Relaxed surfaces of Fe2Al3Si (P4mm)

Miller indices refer to the conventional cell with roughly a = 3.0 Å, c = 8.1 Å. A slab's termination, or an adsorbate's site, needn't be the most stable one. Unless it was free, the lattice is the bulk crystal's, which may come from another functional.

A (110) slab (12 Al, 8 Fe and 4 Si atoms, net moment 3.7 μB), relaxed in RPBE:
24
Lattice="4.3364 0 0 0 8.1525 0 0 0 20.6446" pbc="T T F"
Si 2.168 1.245 7.007
Al 0 2.671 7.015
Al 0 5.341 7.03
Al 2.168 6.883 6.989
Fe 2.168 3.993 7.102
Fe 0 0.116 7.299
Al 2.168 2.715 9.217
Al 2.168 5.271 9.23
Fe 2.168 0.152 9.289
Si 0 1.295 9.251
Fe 0 3.966 9.255
Al 0 6.87 9.268
Fe 0 0.152 11.356
Si 2.168 1.295 11.394
Al 0 2.715 11.427
Fe 2.168 3.966 11.39
Al 0 5.271 11.414
Al 2.168 6.87 11.376
Fe 2.168 0.116 13.346
Fe 0 3.993 13.543
Si 0 1.245 13.637
Al 2.168 2.671 13.629
Al 2.168 5.341 13.614
Al 0 6.883 13.655

A (110) slab with O added as an adsorbate (24 Al, 16 Fe, 1 O and 8 Si atoms, net moment 7.2 μB), relaxed in RPBE with the first 24 atoms held:
49
Lattice="-8.6728 0 0 -4.3364 -8.1525 0 0 0 20.6446" pbc="T T F"
Al -6.505 -1.27 5.739
Al -2.168 -1.27 5.739
Si -10.841 -6.908 5.757
Si -6.505 -6.908 5.757
Al -8.673 -5.482 5.765
Al -4.336 -5.482 5.765
Al -8.673 -2.812 5.78
Al -4.336 -2.812 5.78
Fe -10.841 -4.159 5.852
Fe -6.505 -4.159 5.852
Fe -8.673 -8.037 6.049
Fe -4.336 -8.037 6.049
Fe -10.841 -8 8.039
Fe -6.505 -8 8.039
Si -8.673 -6.857 8.001
Si -4.336 -6.857 8.001
Al -10.841 -5.438 7.967
Al -6.505 -5.438 7.967
Fe -8.673 -4.186 8.005
Fe -4.336 -4.186 8.005
Al -6.505 -2.881 7.98
Al -2.168 -2.881 7.98
Al -8.673 -1.282 8.018
Al -4.336 -1.282 8.018
Fe -8.673 -7.999 10.1
Fe -4.329 -7.999 10.103
Si -10.843 -6.878 10.142
Si -6.507 -6.853 10.136
Fe -6.511 -4.182 10.136
Al -6.487 -1.279 10.1
Al -8.683 -5.434 10.153
Al -4.332 -5.438 10.175
Fe -10.844 -4.163 10.154
Al -8.671 -2.868 10.172
Al -4.341 -2.883 10.171
Al -2.181 -1.297 10.17
Fe -10.815 -8.081 12.1
Fe -6.503 -7.988 12.087
Al -10.816 -5.518 12.336
Fe -8.694 -4.193 12.269
Al -6.605 -2.786 12.297
Si -8.647 -6.859 12.37
Si -4.341 -6.876 12.386
Al -6.507 -5.465 12.384
Fe -4.368 -4.191 12.353
Al -8.699 -1.217 12.423
Al -2.094 -2.797 12.459
Al -4.327 -1.174 12.567
O -3.678 -2.673 13.398
